Relaxed crystal structures

FeCoAl2 (P4/mmm), relaxed in r2SCAN:
{"group": "P4/mmm", "cell": {"a": 2.781, "c": 6.177}, "sites": [["Fe", "1a", 0, 0, 0], ["Co", "1b", 0, 0, 0.5], ["Al", "2h", 0.5, 0.5, 0.2642]]}

FeCoAl2 (P4/mmm), relaxed in PBEsol:
{"group": "P4/mmm", "cell": {"a": 2.83, "c": 5.675}, "sites": [["Fe", "1a", 0, 0, 0], ["Co", "1b", 0, 0, 0.5], ["Al", "2h", 0.5, 0.5, 0.249]]}

Fe3CoAl4 (I4/mmm), relaxed in r2SCAN:
{"group": "I4/mmm", "cell": {"a": 5.511, "c": 6.454}, "sites": [["Co", "2a", 0, 0, 0], ["Fe", "2b", 0, 0, 0.5], ["Fe", "4c", 0, 0.5, 0], ["Al", "8f", 0.25, 0.25, 0.25]]}

Co2Al (Pnma), relaxed in r2SCAN:
{"group": "Pnma", "cell": {"a": 5.05, "b": 3.713, "c": 7.557}, "sites": [["Co", "4c", 0.0951, 0.25, 0.2453], ["Co", "4c", 0.1399, 0.25, 0.5776], ["Al", "4c", 0.6488, 0.25, 0.5921]]}

Co2Al (Pnma), no spin, relaxed in r2SCAN:
{"group": "Pnma", "cell": {"a": 4.847, "b": 3.796, "c": 7.15}, "sites": [["Co", "4c", 0.0531, 0.25, 0.2389], ["Co", "4c", 0.1618, 0.25, 0.5664], ["Al", "4c", 0.6708, 0.25, 0.598]]}

Fe3CoAl4 (P4/mmm), relaxed in r2SCAN:
{"group": "P4/mmm", "cell": {"a": 5.501, "c": 3.241}, "sites": [["Co", "1a", 0, 0, 0], ["Fe", "1c", 0.5, 0.5, 0], ["Fe", "2f", 0, 0.5, 0], ["Al", "4k", 0.25, 0.25, 0.5]]}

Fe3CoAl4 (P1), relaxed in r2SCAN:
{"group": "P1", "cell": {"a": 4.174, "b": 4.828, "c": 5.039, "alpha": 97.68, "beta": 92.32, "gamma": 91.19}, "sites": [["Fe", "1a", 0, 0, 0], ["Fe", "1a", 0.0132, 0.459, 0.2545], ["Fe", "1a", 0.4973, 0.7179, 0.6006], ["Co", "1a", 0.499, 0.1834, 0.8468], ["Al", "1a", 0.0027, 0.9447, 0.4917], ["Al", "1a", 0.5078, 0.232, 0.3551], ["Al", "1a", 0.5085, 0.6918, 0.0935], ["Al", "1a", 0.9957, 0.4805, 0.7599]]}

Fe3CoAl4 (R3), no spin, relaxed in r2SCAN:
{"group": "R3", "cell": {"a": 6.47, "c": 7.883}, "sites": [["Fe", "9b", 0.0221, 0.7657, 0], ["Co", "3a", 0, 0, 0.5239], ["Al", "3a", 0, 0, 0.2309], ["Al", "9b", 0.1022, 0.3947, 0.4298]]}

Fe5Co2Al7 (C2/m), relaxed in r2SCAN:
{"group": "C2/m", "cell": {"a": 7.513, "b": 3.895, "c": 12.398, "beta": 109.74}, "sites": [["Fe", "2a", 0, 0, 0], ["Fe", "4i", 0.7101, 0, 0.1433], ["Co", "4i", 0.4267, 0, 0.2862], ["Fe", "4i", 0.1429, 0, 0.4284], ["Al", "4i", 0.3546, 0, 0.0733], ["Al", "4i", 0.0676, 0, 0.2165], ["Al", "4i", 0.7859, 0, 0.3557], ["Al", "2d", 0, 0.5, 0.5]]}

Fe5Co2Al7 (Cmmm), relaxed in r2SCAN:
{"group": "Cmmm", "cell": {"a": 3.897, "b": 27.257, "c": 3.219}, "sites": [["Fe", "2a", 0, 0, 0], ["Co", "4i", 0, 0.1429, 0], ["Fe", "4i", 0, 0.2863, 0], ["Fe", "4i", 0, 0.4281, 0], ["Al", "4j", 0, 0.0721, 0.5], ["Al", "4j", 0, 0.214, 0.5], ["Al", "4j", 0, 0.3571, 0.5], ["Al", "2c", 0.5, 0, 0.5]]}

Fe5Co2Al7 (P4/mmm), relaxed in r2SCAN:
{"group": "P4/mmm", "cell": {"a": 2.761, "c": 22.438}, "sites": [["Fe", "1a", 0, 0, 0], ["Fe", "2g", 0, 0, 0.1481], ["Fe", "2g", 0, 0, 0.296], ["Co", "2g", 0, 0, 0.4348], ["Al", "2h", 0.5, 0.5, 0.0741], ["Al", "2h", 0.5, 0.5, 0.2221], ["Al", "2h", 0.5, 0.5, 0.3693], ["Al", "1d", 0.5, 0.5, 0.5]]}

Fe5Co2Al7 (C2/m), relaxed in r2SCAN:
{"group": "C2/m", "cell": {"a": 16.461, "b": 4.166, "c": 5.035, "beta": 92.75}, "sites": [["Fe", "2a", 0, 0, 0], ["Fe", "4i", 0.5659, 0, 0.3682], ["Co", "4i", 0.1442, 0, 0.7039], ["Fe", "4i", 0.7226, 0, 0.0802], ["Al", "2c", 0, 0, 0.5], ["Al", "4i", 0.5728, 0, 0.8675], ["Al", "4i", 0.1382, 0, 0.2014], ["Al", "4i", 0.7069, 0, 0.5777]]}
